Relaxed structures from a DFT study of these cases:
- Sn on Ga's site with added H near the interface of amorphous HfO2 on amorphous InGaZnO4
- Sn on Ga's site near the interface of amorphous HfO2 on amorphous InGaZnO4

They can include metastable forms and reference structures, such as a clean host or a free molecule. Learned potentials proposed many of the starting structures, and made any amorphous part.

A periodic cell (Ga19HHf40In20O160SnZn20, charge +1, net moment 1 μB), relaxed in r2SCAN:
261
Lattice="11 0 0 0 11 0 0 0 26.3517" pbc="T T T"
O 7.861 1.035 0.035
O 6.049 8.405 0.119
In 1.728 9.338 0.22
O 5.2 0.087 0.434
O 4.427 5.696 0.412
O 3.433 8.264 0.631
Ga 0.901 4.374 0.699
In 9.49 2.202 0.825
O 10.391 5.635 0.815
Zn 5.245 2.018 0.956
O 0.138 8.027 1.127
O 7.679 9.77 1.523
Zn 6.955 7.508 1.598
O 7.162 5.414 1.732
In 4.812 9.576 1.776
In 9.74 9.667 1.81
O 0.784 10.346 1.841
In 1.915 1.091 1.879
O 1.846 5.451 1.938
Zn 7.277 0.592 2.03
O 0.873 2.942 2.029
Ga 9.027 5.525 2.113
In 3.652 6.59 2.146
O 3.703 2.184 2.177
O 6.654 2.423 2.317
O 8.713 7.403 2.375
Ga 0.694 6.857 2.454
O 9.278 0.923 2.612
O 9.263 3.717 2.597
Zn 6.082 4.159 2.835
O 5.328 7.767 2.789
O 3.235 10.5 2.828
Zn 2.867 3.769 2.878
O 2.028 7.918 3.079
O 5.865 10.852 3.343
O 4.448 4.884 3.427
O 10.515 6.019 3.606
Ga 1.667 9.686 3.582
Zn 4.283 0.983 3.689
Zn 8.178 2.489 3.784
In 0.074 3.93 3.806
O 10.33 9.366 3.902
O 1.262 0.67 4.088
In 9.187 7.676 4.442
In 10.226 0.463 4.575
O 1.954 3.981 4.608
In 5.553 7.405 4.809
Ga 6.875 10.361 4.765
O 7.285 8.596 4.932
O 6.799 3.326 4.962
O 3.528 6.778 4.96
O 8.187 0.647 5.198
O 10.116 2.703 5.178
O 3.785 1.845 5.354
O 2.099 9.476 5.449
In 3.647 4.75 5.522
O 8.572 6.028 5.604
Ga 7.286 4.746 5.969
In 2.052 0.802 6.087
Zn 5.484 2.15 6.066
O 5.719 5.723 6.111
Ga 2.921 7.976 6.146
O 5.96 0.034 6.237
O 0.038 10.913 6.504
O 9.777 8.159 6.679
O 4.728 8.42 6.697
Zn 0.575 9.035 6.841
Ga 10.529 3.153 6.932
H 9.184 8.901 6.958
Ga 7.745 0.887 7.057
O 10.809 4.937 7.394
O 1.721 7.467 7.411
Ga 4.863 10.129 7.411
O 0.982 2.125 7.572
O 3.258 4.626 7.569
Sn 9.222 6.32 7.583
O 6.455 2.11 7.727
O 7.979 4.716 7.687
Zn 5.663 6.907 7.702
O 3.147 10.773 7.692
O 9.162 2.123 7.761
O 8.546 10.434 7.913
Zn 1.598 5.613 8.036
O 7.484 7.286 8.42
In 10.409 0.464 8.457
O 0.584 9.601 8.877
O 5.782 10.36 8.959
In 7.769 3.269 9.092
Zn 1.955 2.372 9.169
O 4.644 6.453 9.242
Ga 4.164 4.549 9.276
In 7.557 9.203 9.285
Ga 2.382 10.062 9.255
Zn 5.423 1.328 9.412
O 10.223 6.751 9.366
O 3.885 2.686 9.52
O 3.604 8.897 9.964
O 6.038 4.399 10.141
O 2.428 5.418 10.077
Ga 10.882 8.403 10.132
O 2.065 0.524 10.258
O 10.044 0.959 10.421
O 7.084 1.822 10.383
Ga 3.137 7.148 10.537
O 9.063 3.933 10.63
In 6.31 6.49 10.645
O 9.233 9.1 10.653
Ga 9.651 5.673 10.792
O 1.284 2.809 10.948
O 6.417 8.653 10.988
O 1.385 7.908 11.092
Ga 4.881 9.764 11.105
O 4.92 0.588 11.211
In 8.323 0.565 11.442
In 3.326 1.839 11.548
Zn 0.604 0.586 11.573
Ga 1.697 4.446 11.645
O 8.193 6.436 11.596
Zn 6.67 3.234 11.801
O 0.027 5.274 11.917
O 4.491 6.712 11.874
O 3.457 3.903 12.159
In 9.881 3.195 12.462
O 0.224 9.903 12.543
In 8.605 8.416 12.613
O 4.234 9.371 12.796
O 7.925 2.12 12.924
Ga 4.419 5.214 12.914
Ga 1.055 8.298 12.979
O 7.903 10.419 13.063
O 10.773 1.507 13.202
O 6.15 4.514 13.171
O 2.619 0.982 13.305
O 10.385 7.477 13.412
O 2.008 6.66 13.455
Zn 5.529 8.256 13.54
O 1.129 3.884 13.59
Zn 7.754 5.732 13.728
O 7.201 7.555 13.827
O 9.381 4.576 13.98
Zn 10.349 10.676 14.018
Hf 0.215 5.7 14.147
Zn 3.278 10.307 14.152
Hf 1.437 2.104 14.472
Hf 7.415 0.924 14.649
O 4.241 5.502 14.74
O 1.847 8.846 14.723
O 5.649 2.233 15.071
Hf 2.982 7.121 15.275
O 4.704 8.202 15.343
Hf 5.653 4.211 15.412
O 8.99 10.854 15.38
O 0.678 0.298 15.518
O 8.429 2.325 15.74
O 7.336 5.165 15.683
O 6.082 10.804 15.742
O 2.885 2.612 15.833
O 1.635 5.639 15.83
O 0.093 2.772 15.93
O 10.18 5.991 15.92
O 3.338 10.72 16.052
Hf 9.179 4.238 16.206
Hf 4.52 1.242 16.527
Hf 10.003 1.144 16.583
Hf 1.309 9.719 16.723
Hf 5.844 9.019 16.796
O 7.519 8.023 16.922
O 2.396 7.843 17.133
O 10.801 8.245 17.12
O 5.369 4.269 17.343
Hf 0.586 6.395 17.446
Hf 1.766 3.342 17.476
O 10.881 4.319 17.652
O 10.486 10.588 17.824
O 5.09 7.391 17.92
O 5.856 1.458 18.03
O 8.305 4.596 17.971
Hf 6.754 6.093 18.147
Hf 9.042 8.74 18.133
O 9.334 1.968 18.308
O 3.469 2.259 18.252
O 2.252 10.253 18.349
O 2.112 5.131 18.545
O 5.097 9.915 18.524
O 7.956 10.387 18.546
O 1.026 1.968 18.652
Hf 3.545 8.487 19.009
Hf 5.216 3.202 19.145
O 8.124 7.17 19.194
Hf 9.83 3.772 19.31
O 10.593 6.115 19.316
Hf 9.673 0.41 19.644
Hf 6.313 0.245 19.736
Hf 2.557 0.833 19.676
O 5.851 5.279 19.7
O 1.669 7.76 19.681
O 9.984 8.919 19.969
O 6.845 2.491 20.153
O 4.559 1.267 20.363
Hf 1.395 5.754 20.366
O 0.514 0.162 20.609
O 8.648 4.778 20.551
O 2.994 9.914 20.607
O 0.433 4.023 20.719
O 4.271 7.59 20.652
O 9.685 2.197 20.773
O 4.153 3.825 20.769
O 8.108 0.16 20.911
Hf 9.271 6.696 20.909
Hf 0.802 9.113 21.03
O 2.271 1.991 21.372
O 5.984 9.919 21.436
Hf 4.691 5.709 21.568
Hf 7.538 3.529 21.721
O 0.178 7.018 21.744
O 7.906 7.828 21.847
Hf 0.384 2.236 21.866
O 2.564 5.921 21.975
Hf 4.187 9.216 22.237
Hf 4.124 2.329 22.297
O 6.53 5.197 22.273
Hf 7.891 9.777 22.384
O 2.088 8.681 22.596
O 10.072 9.546 22.56
O 4.019 0.221 22.818
O 6.159 2.409 22.857
O 8.98 5.662 22.869
O 5.093 7.374 23.078
O 4.168 4.285 23.187
O 8.695 2.924 23.275
O 0.623 0.817 23.445
Hf 1.554 6.951 23.431
O 0.397 3.397 23.517
Hf 7.264 6.718 23.543
O 8.514 0.127 23.986
O 7.241 8.756 24.109
O 3.271 2.128 24.28
Hf 10.397 10.429 24.346
Hf 9.7 4.433 24.35
O 6.122 0.299 24.532
O 3.978 9.262 24.489
Hf 7.295 1.995 24.562
O 0.113 6.028 24.578
O 2.973 6.325 24.695
Hf 4.125 0.239 24.835
O 5.919 5.831 24.867
O 0.626 8.644 24.875
Hf 1.208 2.069 24.993
Hf 4.011 4.342 25.147
O 8.495 6.361 25.263
Hf 4.601 7.412 25.276
O 5.592 3.061 25.698
O 8.262 3.596 25.657
Hf 10.165 7.302 25.821
Hf 7.267 10.018 25.766
O 10.784 0.823 25.912
O 10.773 3.357 25.933
O 9.299 9.271 25.864
O 2.277 3.695 25.995
O 2.389 0.398 26.095
Zn 6.838 4.824 26.253

A periodic cell (Ga19HHf40In20O160SnZn20), relaxed in r2SCAN:
261
Lattice="11 0 0 0 11 0 0 0 26.3517" pbc="T T T"
O 7.89 1.067 0.044
O 6.025 8.424 0.124
In 1.709 9.337 0.239
O 4.37 5.699 0.398
O 5.172 0.116 0.462
Ga 0.833 4.341 0.706
O 3.414 8.275 0.666
O 10.335 5.582 0.825
In 9.548 2.14 0.9
Zn 5.201 2.057 1.008
O 0.207 7.943 1.168
O 7.621 9.822 1.541
Zn 6.904 7.463 1.578
O 7.129 5.429 1.668
In 4.832 9.6 1.818
In 1.877 1.052 1.934
In 9.681 9.556 1.873
O 0.756 10.277 1.891
O 0.698 2.821 1.95
O 1.792 5.367 1.992
Zn 7.25 0.646 2.065
Ga 8.958 5.505 2.136
In 3.626 6.579 2.132
O 3.634 2.188 2.233
O 6.622 2.476 2.288
O 8.714 7.439 2.284
O 9.197 3.679 2.58
Ga 0.664 6.798 2.552
O 9.245 0.893 2.683
O 5.279 7.771 2.796
Zn 2.966 3.833 2.917
O 3.216 10.482 2.857
Zn 6.189 4.224 2.99
O 2.046 7.785 3.231
O 5.824 10.916 3.383
O 4.482 4.964 3.473
O 10.398 5.948 3.63
Ga 1.683 9.617 3.605
In 0.021 3.838 3.739
Zn 4.236 1.008 3.773
Zn 8.176 2.461 3.848
O 10.258 9.258 3.934
O 1.215 0.617 4.114
O 1.89 3.958 4.546
In 8.995 7.564 4.453
In 10.189 0.343 4.606
O 7.439 5.859 4.56
In 5.688 7.162 4.736
Ga 6.796 10.377 4.819
O 7.205 8.633 4.909
O 6.757 3.173 4.958
O 10.11 2.685 5.184
O 8.188 0.583 5.254
O 3.708 1.835 5.449
O 3.744 6.59 5.369
O 2.102 9.433 5.452
In 3.418 4.546 5.744
Ga 6.919 4.701 5.967
In 2.002 0.674 6.115
Zn 5.434 2.227 6.202
Ga 2.942 7.978 6.221
O 5.93 0.084 6.294
O 9.77 7.64 6.436
H 6.327 6.472 6.457
O 10.985 10.787 6.526
O 4.664 8.548 6.777
Zn 0.324 8.87 6.797
Ga 10.551 3.162 6.922
O 5.249 4.281 6.854
Ga 7.787 0.866 7.085
O 8.117 4.743 7.38
O 1.662 7.519 7.435
O 0.964 2.049 7.549
Ga 4.814 10.222 7.468
O 10.79 4.9 7.555
Zn 5.609 7.124 7.721
O 6.569 2.062 7.795
O 9.224 2.137 7.763
O 2.815 4.45 7.774
Sn 9.275 6.314 7.775
O 3.091 10.805 7.767
O 8.56 10.547 8.11
Zn 1.484 5.789 8.306
In 10.48 0.509 8.496
O 7.53 7.22 8.632
Ga 4.596 4.415 8.747
Zn 2.139 2.866 8.854
O 0.529 9.602 8.898
In 7.878 3.308 8.995
O 5.769 10.338 9.014
O 4.641 6.312 9.128
In 7.578 9.214 9.306
Ga 2.341 9.996 9.285
Zn 5.565 1.323 9.445
O 4.087 2.681 9.353
O 10.276 6.816 9.493
O 3.643 8.828 9.898
O 6.256 4.414 9.954
O 2.16 5.676 10.191
Ga 10.869 8.517 10.25
O 7.212 1.866 10.396
O 2.124 0.324 10.459
O 10.102 1.008 10.48
O 9.114 3.987 10.566
In 6.337 6.482 10.556
Ga 3.12 7.172 10.607
O 1.447 2.864 10.689
O 9.197 9.161 10.735
Ga 9.666 5.713 10.888
O 6.406 8.642 10.985
Ga 4.879 9.79 11.047
O 4.985 0.618 11.233
O 1.402 8.115 11.18
In 3.317 1.842 11.373
In 8.374 0.541 11.453
Zn 0.633 0.53 11.615
Ga 1.734 4.445 11.569
Zn 6.723 3.223 11.746
O 8.179 6.442 11.651
O 4.545 6.701 11.834
O 3.506 3.899 12.048
O 0.013 5.172 11.973
In 9.86 3.19 12.431
O 0.083 9.901 12.618
In 8.612 8.444 12.69
O 4.213 9.361 12.74
Ga 4.452 5.179 12.848
O 7.985 2.123 12.941
Ga 1.029 8.345 13.041
O 6.18 4.484 13.105
O 7.893 10.449 13.104
O 10.859 1.567 13.189
O 2.697 1.044 13.264
O 10.389 7.424 13.382
O 2.011 6.697 13.467
Zn 5.517 8.235 13.464
O 1.275 3.907 13.563
Zn 7.757 5.736 13.679
O 7.189 7.57 13.865
O 9.409 4.568 13.985
Hf 0.267 5.665 14.134
Zn 3.323 10.355 14.103
Zn 10.354 10.777 14.078
Hf 1.529 2.139 14.442
Hf 7.447 0.956 14.67
O 4.265 5.518 14.674
O 1.857 8.88 14.731
O 5.697 2.255 15.088
Hf 2.999 7.129 15.261
O 4.711 8.216 15.308
Hf 5.652 4.232 15.402
O 9.016 10.905 15.438
O 0.722 0.335 15.53
O 7.341 5.173 15.63
O 8.488 2.363 15.749
O 2.958 2.653 15.835
O 1.681 5.625 15.849
O 6.11 10.831 15.759
O 0.17 2.821 15.907
O 10.223 6.015 15.9
O 3.377 10.743 16.02
Hf 9.182 4.284 16.181
Hf 4.545 1.263 16.53
Hf 10.068 1.21 16.611
Hf 1.32 9.738 16.716
Hf 5.835 9.035 16.77
O 7.519 8.058 16.923
O 2.401 7.86 17.124
O 10.807 8.271 17.121
O 5.386 4.3 17.337
Hf 0.598 6.415 17.439
Hf 1.781 3.376 17.451
O 10.88 4.337 17.652
O 10.491 10.614 17.833
O 8.297 4.646 17.946
O 5.08 7.41 17.906
O 5.863 1.482 18.049
Hf 9.044 8.773 18.132
Hf 6.742 6.122 18.163
O 9.328 1.995 18.318
O 3.474 2.293 18.263
O 2.281 10.277 18.333
O 5.107 9.928 18.521
O 1.03 1.961 18.583
O 2.109 5.157 18.553
O 7.962 10.414 18.57
Hf 3.544 8.509 19.009
Hf 5.218 3.227 19.153
O 8.11 7.208 19.201
Hf 9.817 3.801 19.303
O 10.583 6.144 19.308
Hf 6.308 0.259 19.75
Hf 9.659 0.431 19.652
Hf 2.549 0.858 19.669
O 5.832 5.311 19.704
O 1.662 7.788 19.682
O 9.976 8.939 19.974
O 6.841 2.525 20.173
O 4.554 1.282 20.37
Hf 1.379 5.778 20.366
O 8.617 4.803 20.524
O 0.51 0.181 20.6
O 2.985 9.939 20.611
O 0.42 4.042 20.708
O 4.261 7.611 20.654
O 9.686 2.22 20.766
O 4.153 3.841 20.778
O 8.1 0.182 20.935
Hf 9.254 6.711 20.904
Hf 0.79 9.136 21.036
O 2.258 2.01 21.37
O 5.976 9.931 21.447
Hf 4.669 5.731 21.581
Hf 7.541 3.56 21.744
O 0.156 7.031 21.745
Hf 0.371 2.258 21.88
O 7.903 7.84 21.865
O 2.544 5.945 21.977
Hf 4.117 2.342 22.308
O 6.504 5.217 22.284
Hf 4.17 9.241 22.251
Hf 7.885 9.787 22.402
O 2.068 8.701 22.605
O 10.068 9.556 22.568
O 4.019 0.242 22.838
O 8.948 5.631 22.846
O 6.155 2.437 22.873
O 5.069 7.402 23.087
O 4.138 4.297 23.192
O 8.723 2.889 23.252
Hf 1.522 6.968 23.441
O 0.593 0.821 23.452
O 0.41 3.413 23.518
Hf 7.252 6.731 23.563
O 8.509 0.118 24.015
O 7.236 8.773 24.127
O 3.243 2.139 24.292
Hf 9.672 4.438 24.349
Hf 10.39 10.417 24.373
O 3.955 9.286 24.507
O 6.115 0.316 24.565
Hf 7.312 2.002 24.567
O 0.093 6.03 24.592
O 2.944 6.346 24.692
Hf 4.118 0.26 24.87
O 5.894 5.862 24.878
O 0.607 8.635 24.899
Hf 1.185 2.061 25.003
Hf 3.958 4.344 25.152
O 8.498 6.391 25.235
Hf 4.575 7.43 25.286
O 8.188 3.644 25.572
O 5.526 3.074 25.718
Hf 7.263 10.038 25.798
O 10.801 0.782 25.933
O 10.709 3.323 25.904
Hf 10.159 7.28 25.872
O 9.297 9.258 25.924
O 2.225 3.701 26.006
O 2.38 0.399 26.128
Zn 6.751 4.774 26.256

A periodic cell (Ga19HHf40In20O160SnZn20), relaxed in r2SCAN:
261
Lattice="11 0 0 0 11 0 0 0 26.3517" pbc="T T T"
O 7.854 1.045 0.047
O 6.023 8.415 0.11
In 1.687 9.335 0.246
O 4.343 5.73 0.448
O 5.137 0.107 0.472
Ga 0.854 4.357 0.728
O 3.402 8.286 0.676
In 9.487 2.196 0.885
O 10.363 5.628 0.907
Zn 5.179 2.047 0.985
O 0.166 7.998 1.123
O 7.592 9.804 1.536
Zn 6.926 7.512 1.606
O 7.142 5.447 1.685
In 4.792 9.595 1.83
O 0.691 10.336 1.849
In 1.841 1.076 1.91
In 9.653 9.591 1.856
Zn 7.216 0.624 2.047
O 0.72 2.877 2.003
O 1.807 5.39 2.008
O 3.619 2.183 2.205
Ga 8.954 5.541 2.233
In 3.597 6.619 2.229
O 6.612 2.467 2.282
O 8.745 7.481 2.292
Ga 0.605 6.795 2.472
O 9.196 0.921 2.671
O 9.191 3.704 2.654
O 5.31 7.781 2.793
O 3.148 10.477 2.841
Zn 2.904 3.792 2.937
Zn 6.121 4.224 2.871
O 1.928 7.869 3.127
O 5.803 10.918 3.403
O 4.462 4.896 3.482
Ga 1.542 9.656 3.573
Zn 4.175 0.968 3.725
O 10.414 5.979 3.665
Zn 8.087 2.472 3.815
In 0.055 3.881 3.809
O 10.275 9.342 3.929
O 1.171 0.674 4.102
O 7.596 6.039 4.529
In 9.064 7.647 4.491
In 10.147 0.432 4.619
O 1.942 4.027 4.622
In 5.714 7.258 4.784
Ga 6.797 10.433 4.846
O 3.595 6.822 4.912
O 7.246 8.703 4.918
O 6.654 3.269 4.956
O 10.155 2.691 5.23
O 8.137 0.705 5.272
O 3.696 1.766 5.405
O 1.957 9.475 5.426
In 3.596 4.84 5.591
Ga 7.149 4.8 5.81
In 1.973 0.674 6.102
Zn 5.395 2.139 6.09
Ga 2.881 8.024 6.061
O 5.953 0.09 6.365
O 5.608 5.685 6.363
O 9.796 7.655 6.509
O 10.915 10.806 6.538
O 4.599 8.52 6.622
Zn 0.349 8.882 6.806
Ga 10.56 3.12 6.979
Ga 7.72 0.96 7.14
O 8.304 4.69 7.229
O 1.716 7.465 7.355
Ga 4.845 10.124 7.491
O 0.971 2.005 7.618
O 3.224 4.599 7.624
O 10.961 4.836 7.557
H 6.708 8.385 7.587
O 6.45 2.262 7.704
Zn 5.613 7.118 7.735
O 3.114 10.774 7.7
O 9.178 2.158 7.808
Sn 9.479 6.233 7.821
Zn 1.668 5.697 8.176
O 8.448 10.642 8.21
In 10.399 0.456 8.502
O 0.593 9.6 8.899
In 7.784 3.46 8.951
O 7.891 6.795 8.955
In 7.582 9.007 9.127
O 5.694 10.448 9.076
Zn 2.038 2.327 9.152
Ga 4.213 4.577 9.271
O 4.708 6.476 9.274
Ga 2.39 10.034 9.251
Zn 5.5 1.414 9.428
O 3.944 2.704 9.524
O 10.581 6.732 9.497
O 3.667 8.904 9.924
O 6.1 4.41 10.076
O 2.514 5.461 10.144
Ga 10.974 8.468 10.242
O 2.175 0.488 10.305
O 7.207 1.935 10.277
O 10.115 0.997 10.483
O 9.134 4.029 10.487
In 6.448 6.463 10.643
Ga 3.25 7.19 10.595
O 9.258 9.055 10.624
Ga 9.725 5.738 10.846
O 1.385 2.794 10.942
O 6.495 8.647 10.918
Ga 4.995 9.854 10.991
O 1.511 7.976 11.163
In 8.299 0.54 11.306
O 5.113 0.694 11.332
Zn 0.689 0.608 11.591
In 3.416 1.827 11.565
Ga 1.781 4.421 11.667
Zn 6.689 3.206 11.75
O 8.275 6.389 11.752
O 4.612 6.727 11.917
O 0.075 5.184 11.953
O 3.565 3.9 12.131
In 9.864 3.172 12.354
O 0.238 9.9 12.523
In 8.639 8.431 12.605
O 4.305 9.421 12.694
O 7.962 2.108 12.858
Ga 4.499 5.206 12.92
Ga 1.107 8.312 13.018
O 7.98 10.45 12.997
O 10.826 1.561 13.203
O 6.219 4.489 13.151
O 2.656 0.972 13.309
O 10.448 7.449 13.381
Zn 5.544 8.238 13.442
O 2.067 6.648 13.478
O 1.298 3.9 13.616
Zn 7.82 5.757 13.728
O 7.23 7.602 13.848
O 9.458 4.522 13.973
Zn 10.342 10.725 13.956
Hf 0.273 5.662 14.138
Zn 3.367 10.289 14.116
Hf 1.476 2.106 14.464
Hf 7.44 0.926 14.594
O 4.299 5.479 14.748
O 1.9 8.844 14.722
O 5.675 2.221 15.052
Hf 3.026 7.092 15.284
O 4.725 8.205 15.28
O 9.003 10.855 15.344
Hf 5.718 4.194 15.4
O 0.691 0.283 15.505
O 7.393 5.163 15.648
O 8.447 2.32 15.706
O 6.12 10.803 15.719
O 2.916 2.589 15.853
O 0.126 2.766 15.932
O 1.679 5.612 15.86
O 10.221 5.981 15.903
O 3.386 10.703 16.029
Hf 9.221 4.227 16.186
Hf 4.543 1.237 16.515
Hf 10.019 1.133 16.56
Hf 1.329 9.714 16.704
Hf 5.849 9.012 16.753
O 7.526 8.024 16.917
O 2.413 7.842 17.132
O 10.816 8.242 17.116
O 5.426 4.258 17.335
Hf 0.603 6.391 17.446
Hf 1.782 3.342 17.476
O 10.896 4.316 17.656
O 10.49 10.585 17.812
O 5.089 7.376 17.884
O 5.859 1.449 18.036
O 8.321 4.601 17.951
Hf 9.048 8.736 18.127
Hf 6.753 6.083 18.15
O 9.345 1.968 18.285
O 3.482 2.27 18.265
O 2.272 10.262 18.33
O 5.115 9.893 18.509
O 7.969 10.386 18.542
O 2.118 5.131 18.566
O 1.041 1.966 18.651
Hf 3.551 8.483 19.002
Hf 5.22 3.199 19.153
O 8.116 7.172 19.196
Hf 9.822 3.77 19.302
O 10.585 6.117 19.315
Hf 9.668 0.407 19.63
Hf 6.307 0.231 19.736
Hf 2.56 0.835 19.675
O 5.844 5.277 19.701
O 1.663 7.763 19.678
O 9.978 8.921 19.968
O 6.846 2.493 20.16
O 4.56 1.259 20.37
Hf 1.378 5.757 20.375
O 8.632 4.771 20.544
O 0.512 0.154 20.601
O 4.262 7.578 20.646
O 2.993 9.909 20.604
O 0.419 4.025 20.724
O 9.69 2.187 20.755
O 4.162 3.819 20.789
O 8.102 0.152 20.905
Hf 9.25 6.688 20.913
Hf 0.794 9.112 21.027
O 2.262 1.987 21.376
O 5.971 9.914 21.439
Hf 4.66 5.711 21.59
Hf 7.514 3.542 21.733
O 0.153 7.02 21.748
Hf 0.373 2.23 21.868
O 7.888 7.821 21.855
O 2.537 5.93 21.99
Hf 4.109 2.326 22.321
O 6.498 5.201 22.291
Hf 4.17 9.219 22.252
Hf 7.887 9.772 22.386
O 2.067 8.684 22.6
O 10.051 9.551 22.568
O 4.01 0.217 22.837
O 6.141 2.412 22.869
O 8.944 5.652 22.866
O 5.071 7.383 23.09
O 4.132 4.283 23.213
O 8.684 2.905 23.259
O 0.591 0.814 23.451
O 0.379 3.396 23.517
Hf 1.511 6.963 23.452
Hf 7.226 6.726 23.562
O 8.485 0.123 23.997
O 7.236 8.762 24.113
O 3.229 2.114 24.291
Hf 9.67 4.424 24.344
Hf 10.37 10.426 24.367
O 3.934 9.263 24.51
O 6.086 0.307 24.572
Hf 7.284 1.988 24.573
O 0.073 6.027 24.608
O 2.931 6.336 24.701
Hf 4.087 0.238 24.868
O 5.866 5.842 24.894
O 0.584 8.638 24.885
Hf 1.171 2.073 25.004
Hf 3.977 4.36 25.18
O 8.462 6.344 25.268
Hf 4.552 7.422 25.329
O 8.223 3.594 25.625
O 5.543 3.075 25.718
Hf 7.24 10.024 25.785
O 10.75 0.83 25.913
O 10.725 3.368 25.931
Hf 10.124 7.284 25.867
O 9.268 9.263 25.902
O 2.24 3.691 26.021
O 2.341 0.394 26.116
Zn 6.835 4.826 26.241
